Relaxed structures from a DFT study of the Σ77 (645)[11-2] symmetric tilt grain boundary in fcc Al

They can include metastable forms and reference structures, such as a clean host or a free molecule. Learned potentials proposed many of the starting structures, and made any amorphous part.

One form of the boundary (Al120), relaxed in r2SCAN:
120
Lattice="4.8924 0 0 1.6308 14.3103 0 0 0 27.9842" pbc="T T T"
Al 3.275 8.27 0.142
Al 0.804 6.868 0.389
Al 3.248 5.488 0.589
Al 0.817 4.092 0.823
Al 3.262 2.697 1.043
Al 0.818 1.294 1.257
Al 4.88 14.207 1.482
Al 2.432 12.815 1.706
Al 4.884 11.43 1.952
Al 2.455 10.036 2.18
Al 4.907 8.651 2.426
Al 2.459 7.258 2.651
Al 4.89 5.861 2.876
Al 2.446 4.458 3.089
Al 4.891 3.063 3.309
Al 2.46 1.667 3.543
Al 4.904 0.287 3.743
Al 4.064 13.195 3.991
Al 1.62 11.786 4.209
Al 4.085 10.391 4.479
Al 1.662 9.004 4.734
Al 4.094 7.648 4.942
Al 1.627 6.234 5.121
Al 4.068 4.823 5.35
Al 1.626 3.407 5.569
Al 4.112 2.044 5.853
Al 1.65 0.698 6.081
Al 5.726 13.605 6.184
Al 3.229 12.144 6.452
Al 5.739 10.723 6.763
Al 3.264 9.446 7.203
Al 5.695 8.024 7.291
Al 3.245 6.629 7.36
Al 0.839 5.15 7.548
Al 3.208 3.719 7.826
Al 3.252 1.04 8.44
Al 0.789 2.448 8.458
Al 4.906 12.579 8.498
Al 2.445 13.906 8.468
Al 4.091 5.423 9.627
Al 1.63 6.751 9.656
Al 4.067 8.196 9.684
Al 1.605 9.603 9.666
Al 4.024 10.874 10.298
Al 1.655 12.305 10.576
Al 4.88 0.868 10.833
Al 4.061 13.785 10.765
Al 2.449 2.291 10.922
Al 4.924 3.568 11.362
Al 2.414 4.989 11.672
Al 4.911 6.45 11.94
Al 2.465 7.853 12.043
Al 4.927 9.199 12.271
Al 2.441 10.562 12.556
Al 4.883 11.978 12.774
Al 2.442 13.389 13.003
Al 3.278 0.492 13.182
Al 0.847 1.849 13.391
Al 3.269 3.235 13.645
Al 0.805 4.631 13.915
Al 3.249 6.04 14.134
Al 5.719 7.442 14.382
Al 3.275 8.822 14.581
Al 5.706 10.218 14.816
Al 3.261 11.613 15.036
Al 5.705 13.016 15.249
Al 1.643 0.103 15.474
Al 4.091 1.495 15.698
Al 1.639 2.88 15.944
Al 4.069 4.275 16.172
Al 1.617 5.66 16.418
Al 4.064 7.052 16.643
Al 1.634 8.449 16.868
Al 4.078 9.852 17.081
Al 1.632 11.247 17.301
Al 4.063 12.644 17.535
Al 1.62 14.023 17.735
Al 2.459 1.115 17.983
Al 4.903 2.524 18.201
Al 2.439 3.92 18.471
Al 4.861 5.306 18.726
Al 2.43 6.663 18.934
Al 4.896 8.077 19.113
Al 2.455 9.488 19.342
Al 4.897 10.903 19.561
Al 2.411 12.267 19.845
Al 4.873 13.613 20.073
Al 0.797 0.705 20.176
Al 3.294 2.166 20.444
Al 0.784 3.587 20.755
Al 3.259 4.864 21.195
Al 0.828 6.287 21.283
Al 3.278 7.681 21.352
Al 5.684 9.161 21.54
Al 3.315 10.591 21.818
Al 3.272 13.27 22.433
Al 4.078 0.405 22.46
Al 1.617 1.732 22.49
Al 5.734 11.863 22.45
Al 4.894 7.56 23.648
Al 2.433 8.887 23.619
Al 4.918 4.708 23.658
Al 2.456 6.115 23.676
Al 2.5 3.436 24.29
Al 4.868 2.006 24.568
Al 2.463 0.526 24.757
Al 1.644 13.442 24.826
Al 4.074 12.019 24.914
Al 1.599 10.743 25.354
Al 4.109 9.321 25.664
Al 1.612 7.86 25.932
Al 4.058 6.457 26.036
Al 1.596 5.111 26.264
Al 4.082 3.748 26.548
Al 1.64 2.333 26.766
Al 4.081 0.922 26.995
Al 3.245 13.818 27.174
Al 5.677 12.461 27.383
Al 3.254 11.075 27.637
Al 5.718 9.679 27.907

One form of the boundary (Al120), relaxed in r2SCAN:
120
Lattice="4.8924 0 0 1.6308 14.3103 0 0 0 27.9926" pbc="T T T"
Al 4.467 0.604 0.116
Al 3.652 13.519 0.381
Al 6.106 12.13 0.653
Al 3.675 10.737 0.897
Al 1.236 9.352 1.135
Al 3.68 7.964 1.33
Al 1.214 6.567 1.51
Al 3.649 5.163 1.696
Al 1.203 3.761 1.897
Al 3.651 2.363 2.13
Al 1.222 0.971 2.381
Al 5.289 13.884 2.655
Al 2.84 12.491 2.92
Al 5.301 11.093 3.203
Al 2.877 9.713 3.461
Al 5.314 8.351 3.659
Al 2.856 6.951 3.774
Al 5.281 5.545 3.93
Al 2.821 4.116 4.151
Al 0.385 2.716 4.37
Al 2.876 1.339 4.683
Al 0.417 0.008 4.896
Al 4.443 12.855 5.177
Al 2.048 11.45 5.499
Al 2.011 8.748 6.047
Al 4.471 10.16 5.981
Al 4.454 7.342 6.099
Al 2.008 5.923 6.15
Al 4.485 4.463 6.313
Al 1.939 3 6.631
Al 2.012 0.314 7.221
Al 6.103 13.332 7.248
Al 4.414 1.828 7.301
Al 2.867 4.707 8.383
Al 5.297 6.019 8.408
Al 2.843 7.481 8.443
Al 5.289 8.854 8.474
Al 2.834 10.31 8.479
Al 5.262 11.578 9.068
Al 2.87 13.025 9.361
Al 3.655 0.161 9.577
Al 1.232 1.581 9.673
Al 3.707 2.866 10.103
Al 1.194 4.278 10.412
Al 3.686 5.755 10.667
Al 1.238 7.147 10.759
Al 3.693 8.559 10.862
Al 1.259 9.895 11.072
Al 3.674 11.272 11.351
Al 6.117 12.67 11.588
Al 3.675 14.086 11.837
Al 4.515 1.146 12.1
Al 2.049 2.529 12.365
Al 4.474 3.932 12.64
Al 2.026 5.339 12.847
Al 4.495 6.754 13.059
Al 2.063 8.138 13.217
Al 4.51 9.524 13.402
Al 2.053 10.914 13.627
Al 4.499 12.312 13.859
Al 2.056 13.706 14.113
Al 2.871 0.791 14.378
Al 0.417 2.181 14.65
Al 2.848 3.573 14.893
Al 5.288 4.959 15.131
Al 2.843 6.346 15.326
Al 5.309 7.743 15.506
Al 2.874 9.147 15.693
Al 5.32 10.549 15.894
Al 2.873 11.947 16.127
Al 5.301 13.34 16.377
Al 1.234 0.426 16.652
Al 3.684 1.819 16.916
Al 1.222 3.217 17.199
Al 3.646 4.598 17.457
Al 1.209 5.959 17.655
Al 3.668 7.359 17.77
Al 1.243 8.765 17.926
Al 3.703 10.195 18.148
Al 6.138 11.595 18.367
Al 3.647 12.971 18.679
Al 6.106 14.303 18.892
Al 2.08 1.455 19.173
Al 4.475 2.861 19.495
Al 2.052 4.15 19.977
Al 4.512 5.562 20.043
Al 2.069 6.968 20.095
Al 4.515 8.387 20.147
Al 2.039 9.847 20.309
Al 4.584 11.31 20.627
Al 0.42 0.978 21.245
Al 4.512 13.996 21.218
Al 2.109 12.482 21.298
Al 3.68 6.829 22.439
Al 1.226 8.292 22.404
Al 3.656 9.603 22.379
Al 3.689 4 22.476
Al 1.234 5.456 22.47
Al 1.261 2.732 23.064
Al 3.654 1.285 23.358
Al 2.869 14.149 23.574
Al 5.291 12.729 23.669
Al 2.816 11.444 24.099
Al 5.33 10.032 24.408
Al 2.837 8.556 24.663
Al 5.285 7.164 24.755
Al 2.831 5.752 24.858
Al 5.264 4.415 25.068
Al 2.849 3.039 25.347
Al 0.407 1.64 25.585
Al 2.848 0.225 25.833
Al 2.009 13.164 26.096
Al 4.475 11.781 26.361
Al 2.049 10.378 26.637
Al 4.497 8.972 26.844
Al 2.029 7.556 27.055
Al 4.46 6.172 27.213
Al 2.014 4.786 27.398
Al 4.471 3.396 27.624
Al 2.025 1.999 27.855

One form of the boundary (Al240), relaxed in r2SCAN:
240
Lattice="9.7849 0 0 1.6308 14.3103 0 0 0 28.1138" pbc="T T T"
Al 4.916 7.264 0.25
Al 9.799 7.25 0.236
Al 2.469 5.855 0.481
Al 7.341 5.87 0.526
Al 4.905 4.466 0.739
Al 9.79 4.468 0.74
Al 2.463 3.068 0.966
Al 7.343 3.074 0.969
Al 4.915 1.684 1.181
Al 9.799 1.683 1.165
Al 2.461 0.29 1.343
Al 7.345 0.306 1.357
Al 1.638 13.223 1.502
Al 6.51 13.205 1.559
Al 8.954 11.803 1.73
Al 4.062 11.798 1.762
Al 1.647 10.393 1.98
Al 6.497 10.397 1.98
Al 8.978 8.994 2.239
Al 4.106 9.006 2.297
Al 1.66 7.602 2.489
Al 6.534 7.659 2.598
Al 4.101 6.236 2.781
Al 8.947 6.235 2.787
Al 1.637 4.818 2.997
Al 6.508 4.828 3.051
Al 8.958 3.438 3.248
Al 4.112 3.416 3.291
Al 1.661 2.046 3.486
Al 6.539 2.108 3.591
Al 4.097 0.692 3.695
Al 8.982 0.714 3.679
Al 3.275 13.604 3.794
Al 8.168 13.616 3.786
Al 10.635 12.218 3.878
Al 5.663 12.148 4.019
Al 8.097 10.737 4.164
Al 3.298 10.725 4.306
Al 10.64 9.329 4.486
Al 5.712 9.45 4.815
Al 3.267 8.022 4.875
Al 8.153 8.062 4.946
Al 0.789 6.62 4.979
Al 5.736 6.597 5.099
Al 3.316 5.154 5.218
Al 8.113 5.146 5.31
Al 0.778 3.716 5.499
Al 0.81 1.001 6.039
Al 3.247 2.429 6.022
Al 8.138 2.435 6.03
Al 5.697 3.861 6
Al 5.689 1.012 6.052
Al 9.793 11.221 6.13
Al 2.454 12.502 6.123
Al 7.327 12.507 6.102
Al 4.883 13.881 6.083
Al 9.774 13.947 6.079
Al 4.036 9.649 7.248
Al 1.634 5.491 7.255
Al 4.058 6.806 7.269
Al 8.951 6.752 7.301
Al 6.487 8.141 7.319
Al 1.593 8.263 7.265
Al 8.88 9.455 7.796
Al 6.444 10.848 7.982
Al 1.664 10.903 8.129
Al 4.1 12.322 8.231
Al 8.923 12.374 8.335
Al 2.417 0.878 8.44
Al 7.315 0.898 8.444
Al 1.602 13.79 8.396
Al 6.498 13.78 8.38
Al 4.88 2.292 8.488
Al 9.766 2.311 8.49
Al 7.321 3.711 8.578
Al 2.465 3.581 8.946
Al 4.905 4.989 9.133
Al 9.728 4.982 9.276
Al 7.29 6.402 9.442
Al 2.473 6.449 9.569
Al 4.892 7.849 9.672
Al 9.805 7.792 9.766
Al 2.47 9.164 9.989
Al 7.308 9.172 10.023
Al 4.858 10.559 10.233
Al 9.761 10.57 10.284
Al 2.447 11.99 10.493
Al 7.293 11.968 10.475
Al 4.885 13.393 10.652
Al 9.788 13.401 10.685
Al 0.824 0.492 10.808
Al 5.726 0.485 10.802
Al 8.171 1.898 10.927
Al 3.292 1.847 10.987
Al 0.822 3.236 11.239
Al 5.731 3.241 11.163
Al 3.277 4.627 11.487
Al 8.125 4.631 11.487
Al 5.69 6.036 11.722
Al 0.807 6.02 11.779
Al 3.269 7.431 12.044
Al 8.138 7.414 12.01
Al 5.691 8.812 12.28
Al 10.595 8.82 12.277
Al 3.248 10.209 12.525
Al 8.133 10.215 12.517
Al 5.687 11.606 12.727
Al 10.589 11.614 12.741
Al 3.259 13.017 12.933
Al 8.141 13.012 12.929
Al 4.087 0.095 13.123
Al 8.972 0.109 13.102
Al 1.651 1.487 13.309
Al 6.538 1.497 13.301
Al 4.1 2.877 13.525
Al 8.972 2.878 13.528
Al 1.633 4.268 13.775
Al 6.52 4.271 13.764
Al 4.076 5.663 14.031
Al 8.944 5.661 14.032
Al 6.5 7.046 14.307
Al 1.616 7.06 14.293
Al 8.947 8.455 14.538
Al 4.074 8.441 14.583
Al 1.626 9.842 14.797
Al 6.51 9.844 14.796
Al 4.073 11.236 15.026
Al 8.952 11.242 15.023
Al 1.616 12.627 15.222
Al 6.501 12.627 15.238
Al 4.07 14.004 15.413
Al 8.954 14.02 15.4
Al 4.906 1.106 15.616
Al 9.778 1.087 15.559
Al 2.462 2.507 15.787
Al 7.354 2.512 15.819
Al 4.919 3.913 16.036
Al 9.769 3.917 16.037
Al 2.437 5.316 16.296
Al 7.31 5.304 16.354
Al 9.756 6.708 16.546
Al 4.882 6.651 16.655
Al 2.469 8.076 16.844
Al 7.315 8.074 16.838
Al 4.907 9.482 17.108
Al 9.778 9.492 17.054
Al 2.458 10.872 17.305
Al 7.303 10.895 17.348
Al 9.754 12.264 17.543
Al 4.877 12.203 17.648
Al 2.434 13.597 17.736
Al 3.247 0.694 17.843
Al 7.319 13.618 17.752
Al 8.141 0.707 17.851
Al 0.78 2.092 17.935
Al 5.753 2.162 18.076
Al 3.318 3.574 18.22
Al 8.118 3.586 18.363
Al 0.775 4.981 18.543
Al 5.704 4.861 18.872
Al 8.148 6.288 18.932
Al 3.262 6.248 19.003
Al 10.627 7.69 19.035
Al 5.679 7.714 19.156
Al 8.1 9.157 19.275
Al 3.303 9.165 19.367
Al 10.638 10.594 19.556
Al 1.642 0.363 20.136
Al 6.533 0.429 20.14
Al 5.719 10.449 20.057
Al 3.278 11.875 20.086
Al 8.168 11.881 20.079
Al 5.727 13.298 20.108
Al 10.606 13.31 20.096
Al 4.089 1.803 20.159
Al 8.962 1.808 20.18
Al 1.623 3.09 20.187
Al 7.379 4.661 21.305
Al 9.823 6.047 21.322
Al 7.358 7.504 21.326
Al 9.782 8.82 21.312
Al 4.929 6.169 21.376
Al 2.465 7.558 21.358
Al 2.536 4.855 21.853
Al 4.972 3.462 22.039
Al 9.751 3.407 22.186
Al 7.316 1.988 22.288
Al 4.918 0.53 22.437
Al 2.493 1.937 22.392
Al 9.813 0.521 22.453
Al 1.649 12 22.547
Al 6.536 12.018 22.545
Al 4.1 13.412 22.501
Al 8.999 13.433 22.496
Al 4.094 10.6 22.635
Al 8.951 10.73 23.003
Al 6.511 9.321 23.189
Al 1.688 9.328 23.333
Al 4.126 7.908 23.499
Al 8.943 7.861 23.626
Al 6.523 6.462 23.729
Al 1.611 6.518 23.823
Al 8.946 5.147 24.046
Al 4.108 5.138 24.08
Al 1.654 3.74 24.341
Al 6.557 3.752 24.29
Al 4.123 2.343 24.532
Al 8.969 2.32 24.55
Al 1.627 0.909 24.742
Al 6.53 0.917 24.709
Al 5.69 13.826 24.859
Al 10.592 13.818 24.865
Al 3.245 12.412 24.984
Al 8.124 12.463 25.044
Al 5.685 11.069 25.22
Al 10.594 11.074 25.295
Al 3.291 9.679 25.544
Al 8.138 9.683 25.544
Al 5.726 8.274 25.779
Al 10.609 8.29 25.836
Al 3.278 6.896 26.067
Al 8.146 6.879 26.101
Al 0.821 5.491 26.334
Al 5.724 5.498 26.337
Al 3.283 4.096 26.574
Al 8.167 4.101 26.582
Al 0.827 2.696 26.798
Al 5.728 2.704 26.784
Al 3.275 1.298 26.986
Al 8.157 1.294 26.99
Al 2.444 14.202 27.159
Al 7.329 14.215 27.18
Al 4.878 12.813 27.358
Al 9.765 12.823 27.366
Al 2.444 11.433 27.585
Al 7.316 11.433 27.582
Al 4.896 10.039 27.821
Al 9.783 10.042 27.832
Al 2.472 8.649 28.089
Al 7.34 8.648 28.088

One form of the boundary (Al120), relaxed in r2SCAN:
120
Lattice="4.8924 0 0 1.6308 14.3103 0 0 0 28.0487" pbc="T T T"
Al 1.614 7.018 0.081
Al 4.072 5.624 0.377
Al 1.645 4.229 0.644
Al 4.096 2.845 0.9
Al 1.648 1.456 1.093
Al 4.074 0.062 1.251
Al 3.244 12.972 1.399
Al 5.679 11.568 1.58
Al 3.236 10.169 1.8
Al 5.683 8.773 2.055
Al 3.249 7.365 2.354
Al 0.812 5.975 2.639
Al 3.261 4.593 2.958
Al 0.835 3.205 3.23
Al 3.275 1.849 3.438
Al 0.819 0.444 3.548
Al 4.884 13.366 3.652
Al 2.408 11.941 3.815
Al 4.857 10.537 4.045
Al 2.422 9.116 4.291
Al 4.901 7.753 4.588
Al 2.406 6.373 4.953
Al 4.893 4.961 5.249
Al 2.412 3.676 5.731
Al 2.384 0.883 5.904
Al 4.841 2.276 5.864
Al 4.012 12.37 6
Al 6.461 13.769 5.953
Al 1.629 10.86 6.22
Al 4.015 9.466 6.535
Al 1.619 8.155 7.043
Al 4.1 6.789 7.07
Al 4.872 11.245 8.232
Al 2.415 12.517 8.244
Al 0.781 1.041 8.296
Al 3.226 2.482 8.313
Al 0.776 3.919 8.286
Al 4.859 13.977 8.265
Al 3.203 5.189 9.005
Al 0.826 6.619 9.261
Al 3.266 8.084 9.429
Al 5.733 9.353 9.869
Al 3.205 10.78 10.225
Al 5.709 12.262 10.492
Al 3.257 13.665 10.563
Al 4.08 0.759 10.653
Al 1.64 2.158 10.728
Al 4.107 3.495 10.973
Al 1.626 4.866 11.28
Al 4.08 6.276 11.513
Al 1.657 7.64 11.833
Al 4.082 9.029 12.13
Al 1.607 10.434 12.428
Al 4.048 11.85 12.648
Al 1.629 13.269 12.854
Al 2.458 0.351 12.975
Al 4.917 1.74 13.127
Al 2.472 3.117 13.311
Al 4.906 4.513 13.555
Al 2.471 5.898 13.82
Al 4.909 7.293 14.105
Al 2.451 8.686 14.401
Al 4.878 10.081 14.668
Al 2.427 11.465 14.925
Al 4.875 12.855 15.117
Al 2.449 14.248 15.275
Al 3.279 1.338 15.424
Al 0.844 2.742 15.604
Al 3.287 4.141 15.824
Al 0.84 5.538 16.079
Al 3.274 6.945 16.378
Al 5.711 8.336 16.663
Al 3.262 9.717 16.982
Al 5.689 11.106 17.254
Al 3.248 12.462 17.462
Al 5.704 13.866 17.572
Al 1.639 0.944 17.677
Al 4.115 2.369 17.84
Al 1.666 3.773 18.07
Al 4.101 5.194 18.316
Al 1.622 6.557 18.612
Al 4.117 7.937 18.977
Al 1.63 9.349 19.274
Al 4.112 10.634 19.755
Al 1.682 12.035 19.889
Al 4.14 13.428 19.929
Al 0.062 0.541 19.977
Al 2.511 1.94 20.024
Al 4.894 3.451 20.245
Al 2.509 4.844 20.559
Al 4.905 6.155 21.068
Al 2.423 7.521 21.094
Al 1.664 0.333 22.289
Al 4.109 1.794 22.269
Al 1.651 3.065 22.256
Al 5.747 10.391 22.311
Al 3.297 11.828 22.337
Al 5.743 13.269 22.32
Al 3.32 9.122 23.029
Al 5.697 7.691 23.285
Al 3.258 6.226 23.453
Al 0.79 4.958 23.894
Al 3.318 3.531 24.249
Al 0.814 2.048 24.516
Al 3.266 0.645 24.587
Al 2.443 13.552 24.678
Al 4.883 12.152 24.753
Al 2.417 10.815 24.997
Al 4.897 9.444 25.304
Al 2.443 8.034 25.537
Al 4.867 6.671 25.857
Al 2.441 5.281 26.155
Al 4.917 3.877 26.453
Al 2.475 2.46 26.673
Al 4.894 1.042 26.879
Al 4.065 13.96 26.999
Al 1.606 12.57 27.151
Al 4.052 11.193 27.335
Al 1.617 9.797 27.579
Al 4.053 8.413 27.845

The cleaved cell (Al120), relaxed in r2SCAN:
120
Lattice="4.8924 0 0 1.6308 14.3103 0 0 0 40.9842" pbc="T T F"
Al 4.127 5.578 6.886
Al 1.673 6.843 7.077
Al 4.103 8.283 7.33
Al 1.65 9.605 7.525
Al 4.083 11.012 7.719
Al 1.639 12.382 7.925
Al 4.084 13.762 8.142
Al 4.894 0.83 8.367
Al 2.448 2.208 8.58
Al 4.895 3.608 8.684
Al 2.438 4.984 9.033
Al 4.897 6.426 9.36
Al 2.438 7.815 9.592
Al 4.886 9.215 9.822
Al 2.44 10.598 10.016
Al 4.894 11.997 10.227
Al 2.451 13.386 10.442
Al 3.27 0.469 10.665
Al 0.824 1.86 10.877
Al 3.283 3.249 11.082
Al 0.814 4.626 11.318
Al 3.244 6.028 11.571
Al 5.699 7.428 11.841
Al 3.253 8.828 12.062
Al 5.708 10.223 12.28
Al 3.264 11.619 12.489
Al 5.709 13.015 12.699
Al 1.633 0.102 12.919
Al 4.076 1.497 13.15
Al 1.634 2.885 13.386
Al 4.063 4.276 13.609
Al 1.604 5.649 13.851
Al 4.05 7.036 14.087
Al 1.622 8.439 14.317
Al 4.076 9.844 14.538
Al 1.632 11.237 14.757
Al 4.061 12.637 14.987
Al 1.613 14.016 15.176
Al 2.449 1.108 15.417
Al 4.898 2.518 15.641
Al 2.439 3.917 15.917
Al 4.862 5.3 16.169
Al 2.424 6.65 16.375
Al 4.895 8.06 16.557
Al 2.456 9.469 16.789
Al 4.899 10.893 17.017
Al 2.413 12.256 17.297
Al 4.872 13.609 17.518
Al 0.794 0.697 17.616
Al 3.294 2.153 17.883
Al 0.784 3.565 18.185
Al 3.257 4.842 18.637
Al 0.827 6.262 18.729
Al 3.282 7.658 18.793
Al 5.689 9.141 18.979
Al 3.314 10.575 19.266
Al 4.078 0.395 19.899
Al 1.621 1.707 19.927
Al 5.728 11.862 19.862
Al 3.268 13.259 19.872
Al 4.912 4.707 21.123
Al 2.452 6.103 21.112
Al 4.894 7.55 21.085
Al 2.437 8.862 21.057
Al 2.498 3.42 21.718
Al 4.873 1.986 22.005
Al 2.466 0.503 22.192
Al 4.073 11.997 22.347
Al 1.643 13.417 22.255
Al 1.599 10.72 22.799
Al 4.109 9.308 23.101
Al 1.609 7.852 23.368
Al 4.057 6.454 23.467
Al 1.597 5.101 23.687
Al 4.084 3.738 23.967
Al 1.641 2.314 24.195
Al 4.079 0.905 24.428
Al 3.24 13.806 24.609
Al 5.677 12.455 24.816
Al 3.254 11.072 25.067
Al 5.714 9.673 25.343
Al 3.264 8.263 25.567
Al 0.798 6.861 25.808
Al 3.246 5.482 25.997
Al 0.816 4.082 26.227
Al 3.26 2.689 26.446
Al 0.807 1.284 26.667
Al 4.866 14.192 26.897
Al 2.42 12.804 27.133
Al 4.878 11.431 27.375
Al 2.45 10.04 27.598
Al 4.891 8.653 27.834
Al 2.449 7.258 28.065
Al 4.893 5.86 28.285
Al 2.448 4.464 28.495
Al 4.893 3.068 28.704
Al 2.437 1.673 28.922
Al 4.884 0.273 29.143
Al 4.06 13.183 29.413
Al 1.63 11.782 29.666
Al 4.098 10.404 29.902
Al 1.64 9.015 30.107
Al 4.085 7.624 30.319
Al 1.635 6.23 30.542
Al 4.079 4.842 30.757
Al 1.625 3.443 30.968
Al 4.071 2.06 31.162
Al 1.622 0.66 31.393
Al 5.712 13.581 31.625
Al 3.254 12.14 31.951
Al 5.711 10.763 32.3
Al 3.264 9.363 32.404
Al 5.71 7.985 32.617
Al 3.268 6.607 32.842
Al 0.823 5.227 33.059
Al 3.268 3.857 33.265
Al 0.834 2.45 33.459
Al 3.287 1.127 33.654
Al 2.488 13.998 33.907
Al 4.942 12.733 34.098
